Relaxed structures: Immm Ti3B4(001) on P63/mmc WS2(0001)

5 cells of Ti3B4(001) on 6 of WS2(0001), with [100] along [11-20]; the film is strained by +4.4% and +1.2% in the plane and −0.6% along its normal. The learned potential PET-MAD placed the film on the substrate, for up to three pairs of terminations. DFT then relaxed up to 6 Å on each side of the interface, with the rest of the substrate held and the rest of the film rigid, and the same atoms of each slab alone.

The interface (40 B, 48 S, 30 Ti and 24 W atoms), relaxed in r2SCAN+rVV10:
142
Lattice="3.1674 0 0 0 16.4583 0 0 0 50.4" pbc="T T F"
S 1.585 0.913 7.338
S 0.001 3.656 7.338
S 1.585 6.399 7.338
S 0.001 9.143 7.338
S 1.585 11.886 7.338
S 0.001 14.629 7.338
W 3.167 1.827 8.899
W 1.583 4.57 8.899
W 3.167 7.314 8.899
W 1.583 10.056 8.899
W 3.167 12.8 8.899
W 1.583 15.543 8.899
S 1.584 0.914 10.462
S 0 3.657 10.462
S 1.584 6.4 10.462
S 0 9.143 10.462
S 1.584 11.886 10.462
S 0 14.63 10.462
S 0 1.829 13.514
S 1.584 4.572 13.514
S 0 7.315 13.514
S 1.584 10.058 13.514
S 0 12.801 13.514
S 1.584 15.544 13.514
W 1.584 0.914 15.076
W 0 3.657 15.076
W 1.584 6.401 15.076
W 0 9.143 15.076
W 1.584 11.887 15.076
W 0 14.63 15.076
S 0 1.829 16.638
S 1.584 4.572 16.638
S 0 7.315 16.638
S 1.584 10.058 16.638
S 0 12.801 16.638
S 1.584 15.544 16.638
S 1.584 0.914 19.724
S 0 3.657 19.724
S 1.584 6.401 19.724
S 0 9.143 19.724
S 1.584 11.887 19.724
S 0 14.63 19.724
W 0 1.829 21.286
W 1.584 4.572 21.286
W 0 7.315 21.286
W 1.584 10.058 21.286
W 0 12.801 21.286
W 1.584 15.544 21.286
S 1.584 0.914 22.848
S 0 3.657 22.848
S 1.584 6.401 22.848
S 0 9.143 22.848
S 1.584 11.887 22.848
S 0 14.63 22.848
S 1.576 4.544 25.813
S 3.161 7.337 25.827
S 3.161 1.805 25.905
S 1.577 10.043 25.896
S 3.161 12.806 25.986
S 1.577 15.501 25.975
W 3.159 3.686 27.412
W 1.577 6.383 27.356
W 3.16 9.114 27.449
W 1.577 0.905 27.48
W 1.577 11.803 27.507
W 3.161 14.646 27.555
S 3.161 1.872 29.037
S 1.575 4.636 28.997
S 3.161 7.223 28.981
S 1.575 9.979 29.122
S 3.161 12.736 29.071
S 1.577 15.629 29.176
Ti 0.003 5.758 31.344
Ti 0.003 9.131 31.277
Ti 0.002 2.457 31.44
Ti 0.002 15.628 31.354
Ti 0.002 12.358 31.469
B 1.585 0.829 32.148
B 1.586 7.421 32.074
B 1.586 4.1 32.153
B 1.586 10.748 32.165
B 1.585 13.995 32.154
B 0.002 7.438 32.929
B 0.002 0.812 33.012
B 0.002 4.128 33.014
B 0.002 10.698 33.021
B 0.002 14.011 33.017
Ti 1.586 9.06 33.846
Ti 1.586 2.474 33.89
Ti 1.586 5.782 33.853
Ti 1.586 12.353 33.91
Ti 1.585 15.646 33.882
B 0.002 7.422 34.736
B 0.002 0.826 34.775
B 0.002 4.134 34.771
B 0.002 10.694 34.778
B 0.002 14.009 34.779
B 1.586 0.829 35.695
B 1.586 4.132 35.686
B 1.586 7.421 35.659
B 1.586 10.698 35.694
B 1.586 14.004 35.696
Ti 0.002 2.479 36.396
Ti 0.002 5.771 36.396
Ti 0.002 9.063 36.396
Ti 0.002 12.354 36.396
Ti 0.002 15.646 36.396
Ti 1.586 0.833 38.161
Ti 1.586 4.125 38.161
Ti 1.586 7.417 38.161
Ti 1.586 10.708 38.161
Ti 1.586 14 38.161
B 0 2.48 38.872
B 0 5.772 38.872
B 0 9.063 38.872
B 0 12.355 38.872
B 0 15.647 38.872
B 1.583 2.479 39.781
B 1.583 5.771 39.781
B 1.583 9.063 39.781
B 1.583 12.354 39.781
B 1.583 15.646 39.781
Ti 0 0.833 40.676
Ti 0 4.125 40.676
Ti 0 7.417 40.676
Ti 0 10.708 40.676
Ti 0 14 40.676
B 1.583 2.48 41.538
B 1.583 5.771 41.538
B 1.583 9.063 41.538
B 1.583 12.355 41.538
B 1.583 15.646 41.538
B 3.167 2.48 42.469
B 3.167 5.772 42.469
B 3.167 9.063 42.469
B 3.167 12.355 42.469
B 3.167 15.647 42.469
Ti 1.583 0.836 43.106
Ti 1.583 4.127 43.106
Ti 1.583 7.419 43.106
Ti 1.583 10.71 43.106
Ti 1.583 14.002 43.106

The strained slab of Immm Ti3B4(001) alone (40 B and 30 Ti atoms), relaxed in r2SCAN+rVV10:
70
Lattice="3.1674 0 0 0 16.4583 0 0 0 25.6" pbc="T T F"
Ti 0.001 2.47 6.965
Ti 0.001 5.762 6.965
Ti 0.001 9.054 6.965
Ti 0.001 12.345 6.965
Ti 0.001 15.637 6.965
B 1.585 0.825 7.631
B 1.585 4.116 7.631
B 1.585 7.408 7.631
B 1.585 10.699 7.631
B 1.585 13.991 7.631
B 0.001 0.825 8.531
B 0.001 4.116 8.531
B 0.001 7.408 8.531
B 0.001 10.699 8.531
B 0.001 13.991 8.531
Ti 1.585 2.47 9.407
Ti 1.585 5.762 9.407
Ti 1.585 9.053 9.407
Ti 1.585 12.345 9.407
Ti 1.585 15.637 9.407
B 0.001 0.824 10.299
B 0.001 4.116 10.299
B 0.001 7.408 10.299
B 0.001 10.699 10.299
B 0.001 13.991 10.299
B 1.585 0.824 11.217
B 1.585 4.116 11.217
B 1.585 7.408 11.217
B 1.585 10.699 11.217
B 1.585 13.991 11.217
Ti 0.002 2.47 11.919
Ti 0.002 5.762 11.919
Ti 0.002 9.053 11.919
Ti 0.002 12.345 11.919
Ti 0.002 15.637 11.919
Ti 1.585 0.824 13.683
Ti 1.585 4.116 13.683
Ti 1.585 7.408 13.683
Ti 1.585 10.699 13.683
Ti 1.585 13.991 13.683
B 0 2.471 14.395
B 0 5.763 14.395
B 0 9.054 14.395
B 0 12.346 14.395
B 0 15.637 14.395
B 1.583 2.47 15.303
B 1.583 5.762 15.303
B 1.583 9.054 15.303
B 1.583 12.345 15.303
B 1.583 15.637 15.303
Ti 3.167 0.824 16.198
Ti 3.167 4.116 16.198
Ti 3.167 7.408 16.198
Ti 3.167 10.699 16.198
Ti 3.167 13.991 16.198
B 1.583 2.471 17.06
B 1.583 5.762 17.06
B 1.583 9.054 17.06
B 1.583 12.346 17.06
B 1.583 15.637 17.06
B 3.166 2.471 17.991
B 3.166 5.763 17.991
B 3.166 9.054 17.991
B 3.166 12.346 17.991
B 3.166 15.638 17.991
Ti 1.582 0.826 18.628
Ti 1.582 4.118 18.628
Ti 1.582 7.41 18.628
Ti 1.582 10.701 18.628
Ti 1.582 13.993 18.628
